Relaxed surfaces of Th2Si3Ge (Imm2)

Miller indices refer to the conventional cell with roughly a = 4.1 Å, b = 4.2 Å, c = 14.4 Å. A slab's termination, or an adsorbate's site, needn't be the most stable one. Unless it was free, the lattice is the bulk crystal's, which may come from another functional.

A (112) slab (3 Ge, 9 Si and 6 Th atoms), relaxed in RPBE with the first 10 atoms held:
18
Lattice="5.8765 0 0 0.0094 8.0448 0 0 0 22.0301" pbc="T T F"
Ge 0.06 5.941 6.328
Si 4.344 1.942 6.516
Th 1.444 0.83 7.182
Th 2.968 4.757 7.202
Si 4.383 7.697 7.277
Si 0.018 3.632 7.405
Si 1.455 3.059 9.295
Ge 2.929 7.043 9.31
Th 4.393 1.918 9.743
Th 5.867 5.856 9.776
Si 1.408 0.778 10.193
Si 2.968 4.658 10.246
Si 4.364 4.114 12.183
Ge 0.024 0.095 12.279
Th 1.433 2.979 12.322
Th 2.951 6.943 12.333
Si 4.251 1.837 12.983
Si 0.05 5.727 13.021

A (112) slab with N added as an adsorbate (3 Ge, 1 N, 9 Si and 6 Th atoms), relaxed in RPBE with the first 10 atoms held:
19
Lattice="5.8765 0 0 0.0094 8.0448 0 0 0 22.0301" pbc="T T F"
Ge 0.06 5.941 6.328
Si 4.344 1.942 6.516
Th 1.444 0.83 7.182
Th 2.968 4.757 7.202
Si 4.383 7.697 7.277
Si 0.018 3.632 7.405
Si 1.455 3.059 9.295
Ge 2.929 7.043 9.31
Th 4.393 1.918 9.743
Th 5.867 5.856 9.776
Si 1.433 0.802 10.178
Si 2.911 4.682 10.257
Ge 5.783 0.066 12.061
Si 4.335 4.226 12.137
Th 1.493 2.86 12.45
Th 2.864 7.212 12.46
Si 0.028 5.808 13.058
Si 4.531 2.03 13.322
N 2.944 1.31 13.402

A (112) slab with N added as an adsorbate (3 Ge, 1 N, 9 Si and 6 Th atoms), relaxed in RPBE with the first 10 atoms held:
19
Lattice="5.8765 0 0 0.0094 8.0448 0 0 0 22.0301" pbc="T T F"
Si 4.254 1.863 6.544
Si 0.033 5.755 6.512
Th 1.429 3 7.208
Th 2.951 6.967 7.198
Ge 0.028 0.123 7.282
Si 4.359 4.131 7.373
Si 2.929 4.686 9.295
Si 1.455 0.818 9.356
Th 4.393 1.918 9.787
Th 5.867 5.856 9.754
Si 1.441 3.066 10.237
Ge 2.901 7.039 10.252
Si 5.809 3.689 12.02
Si 4.384 7.652 12.171
Th 1.532 0.975 12.496
Th 2.888 4.598 12.455
Si 4.592 1.84 13.243
Ge 5.856 5.893 13.237
N 2.981 2.494 13.454

A (112) slab (3 Ge, 9 Si and 6 Th atoms), relaxed in RPBE with the first 10 atoms held:
18
Lattice="5.8765 0 0 0.0094 8.0448 0 0 0 22.0301" pbc="T T F"
Si 4.254 1.863 6.544
Si 0.033 5.755 6.512
Th 1.429 3 7.208
Th 2.951 6.967 7.198
Ge 0.028 0.123 7.282
Si 4.359 4.131 7.373
Si 2.929 4.686 9.295
Si 1.455 0.818 9.356
Th 4.393 1.918 9.787
Th 5.867 5.856 9.754
Si 1.427 3.077 10.24
Ge 2.963 7.081 10.242
Si 0.017 3.656 12.139
Th 2.964 4.774 12.325
Si 4.382 7.716 12.284
Th 1.449 0.848 12.354
Si 4.34 1.968 13.012
Ge 0.074 5.966 13.202
